Relaxed surfaces of LiNaAl2Te4 (I-4)

Miller indices refer to the conventional cell with roughly a = 6.7 Å, c = 11.3 Å. A slab's termination, or an adsorbate's site, needn't be the most stable one. Unless it was free, the lattice is the bulk crystal's, which may come from another functional.

A (101) slab (6 Al, 3 Li, 3 Na and 12 Te atoms), relaxed in r2SCAN+rVV10 with the first 11 atoms held:
24
Lattice="6.7506 0 0 -3.3753 6.5176 0 0 0 31.2454" pbc="T T F"
Na 3.375 2.385 12.286
Te 1.611 0.12 13.185
Al 0 4.77 13.729
Te 5.317 2.73 14.557
Al 0 0.637 15.173
Te 1.764 5.153 15.637
Li 3.375 3.022 16.617
Te 1.433 1.061 17.314
Na 0 5.406 18.061
Te 4.987 3.142 18.96
Al 0 1.274 19.504
Te 1.761 3.84 7.481
Al 2.933 1.908 8.622
Te -1.648 6.167 8.601
Al -0.042 4.223 9.316
Te 5.207 2.065 9.786
Li 3.36 6.385 10.82
Te 1.364 4.523 11.515
Te 1.986 5.714 20.405
Al 3.477 3.598 21.094
Te 1.755 1.608 21.41
Li -0.564 5.514 21.629
Na 5.961 1.125 23.073
Te -2.031 3.949 23.27

A (100) slab (8 Al, 4 Li, 4 Na and 16 Te atoms), relaxed in r2SCAN+rVV10 with the first 12 atoms held:
32
Lattice="6.7506 0 0 0 11.151 0 0 0 28.474" pbc="T T F"
Li 0 0 12.549
Na 3.375 2.788 12.549
Al 0 5.575 12.549
Al 3.375 8.363 12.549
Te 1.764 6.891 13.983
Te 4.809 9.835 14.161
Te 5.317 4.26 14.313
Te 1.611 1.316 14.491
Al 3.375 0 15.925
Al 0 2.788 15.925
Li 3.375 5.575 15.925
Na 0 8.363 15.925
Te 4.123 9.231 7.314
Te 1.765 1.369 7.703
Na 0.32 9.712 7.902
Al 3.424 10.934 9.052
Li 3.291 7.599 9.279
Al 0.423 2.362 9.601
Te 5.103 1.244 10.583
Te 1.473 4.411 10.691
Te 1.874 9.723 10.866
Te 5.208 7.147 11.141
Te 4.918 1.571 17.333
Te 1.501 4.147 17.608
Te 1.903 9.986 17.783
Te 5.023 6.82 17.891
Al 2.952 7.937 18.873
Li 0.084 2.023 19.195
Al 6.701 5.359 19.422
Na 3.056 4.137 20.572
Te 1.61 6.945 20.771
Te 6.003 3.655 21.16

A (101) slab (6 Al, 3 Li, 3 Na and 12 Te atoms), relaxed in r2SCAN+rVV10 with the first 11 atoms held:
24
Lattice="6.7506 0 0 -3.3753 6.5176 0 0 0 31.1647" pbc="T T F"
Al 0 0.637 11.741
Te 1.764 5.153 12.205
Li 3.375 3.022 13.185
Te 1.433 1.061 13.882
Na 0 5.406 14.629
Te 4.987 3.142 15.528
Al 0 1.274 16.072
Te 1.942 5.752 16.9
Al 3.375 3.658 17.516
Te 1.764 1.657 17.98
Li 0 6.043 18.96
Te 1.031 4.558 7.826
Li 2.827 6.38 8.438
Na 3.134 2.754 8.907
Te 1.722 0.194 9.838
Al 0.084 4.717 10.19
Te 5.311 2.702 11.028
Te -1.931 4.078 19.648
Na 0.137 2.108 20.559
Te 1.754 6.207 21.224
Al 3.451 4.241 21.89
Al 3.063 0.021 22.681
Te 2 2.312 22.919
Te -1.585 4.661 23.79

A (110) slab (6 Al, 3 Li, 3 Na and 12 Te atoms), relaxed in r2SCAN+rVV10 with the first 8 atoms held:
24
Lattice="7.3397 0 0 -1.1309 7.252 0 0 0 27.1131" pbc="T T F"
Te 3.952 2.593 12.183
Al 3.67 0 12.309
Na -0.565 3.626 12.309
Te 0.021 6.574 12.435
Te 3.739 6.39 14.462
Al 0 0 14.696
Li 3.104 3.626 14.696
Te 0.471 2.573 14.93
Te -0.392 6.438 7.233
Na 2.675 7.042 7.375
Te 4.22 3.006 7.652
Al 6.481 4.173 8.094
Te 0.622 2.761 9.646
Li -1.065 7.211 9.831
Al 3.097 3.634 9.931
Te 3.583 6.204 10.157
Te -0.215 6.198 16.917
Te 4.27 2.85 17.115
Al -0.548 3.606 17.112
Na 2.691 7.113 17.284
Al 2.87 4.015 18.953
Li 5.931 7.212 19.207
Te 0.566 2.875 19.364
Te 3.506 6.129 20.062

A (102) slab (10 Al, 5 Li, 5 Na and 20 Te atoms), relaxed in r2SCAN+rVV10 with the first 8 atoms held:
40
Lattice="6.7506 0 0 0 17.5107 0 0 0 23.7485" pbc="T T F"
Te 5.139 14.641 11.709
Al 0 3.551 11.931
Na 0 7.928 11.931
Te 4.809 10.226 11.942
Li 0 12.306 11.931
Al 0 16.684 11.931
Te 5.317 1.352 12.04
Te 4.987 5.494 12.033
Te 5.31 2.288 7.01
Te 4.434 15.475 7.412
Te 5.187 6.464 7.593
Te 5.081 10.708 7.753
Na 6.626 13.51 7.795
Li 6.306 17.398 7.993
Al 6.344 4.192 8.151
Al 6.371 8.6 8.354
Na 3.542 1.648 9.419
Te 1.878 8.448 9.517
Al 3.444 14.943 9.671
Te 1.519 4.047 9.832
Li 3.407 6.088 9.814
Al 3.386 10.631 9.757
Te 1.929 12.745 9.893
Te 1.609 16.85 9.906
Te 1.723 3.346 13.919
Li 3.381 1.086 14.11
Te 1.954 7.477 14.129
Al 3.355 9.636 14.069
Te 1.735 11.747 14.107
Te 1.434 16.384 14.104
Al 3.494 5.294 14.234
Na 3.515 14.225 14.333
Al 6.425 11.614 15.585
Li 6.409 7.084 15.728
Al 6.205 16.03 15.68
Na 6.312 2.664 16.017
Te 5.016 9.556 16.109
Te 4.685 5.152 16.44
Te 4.569 0.173 16.476
Te 5.518 13.722 16.68

A (101) slab (8 Al, 4 Li, 4 Na and 16 Te atoms), relaxed in r2SCAN+rVV10 with the first 11 atoms held:
32
Lattice="6.7506 0 0 -3.3753 6.5176 0 0 0 37.0203" pbc="T T F"
Al 0 0.637 15.173
Te 1.764 5.153 15.637
Li 3.375 3.022 16.617
Te 1.433 1.061 17.314
Na 0 5.406 18.061
Te 4.987 3.142 18.96
Al 0 1.274 19.504
Te 1.942 5.752 20.332
Al 3.375 3.658 20.948
Te 1.764 1.657 21.412
Li 0 6.043 22.392
Te 1.776 3.803 7.494
Al 2.943 1.859 8.617
Te -1.639 6.118 8.611
Al -0.026 4.181 9.331
Te 5.227 2.011 9.762
Li 3.347 6.331 10.816
Te 1.356 4.475 11.543
Na 3.457 2.38 12.268
Te 1.607 0.131 13.167
Al -0.024 4.771 13.751
Te 5.305 2.732 14.591
Te -1.958 4.077 23.096
Na 0.042 1.927 23.846
Te 1.56 6.229 24.769
Al 3.34 4.361 25.267
Te 1.956 2.29 26.21
Al 3.43 0.165 26.906
Te -1.669 4.695 27.19
Li -0.613 2.081 27.404
Na 2.548 4.213 28.866
Te 4.684 0.521 29.073
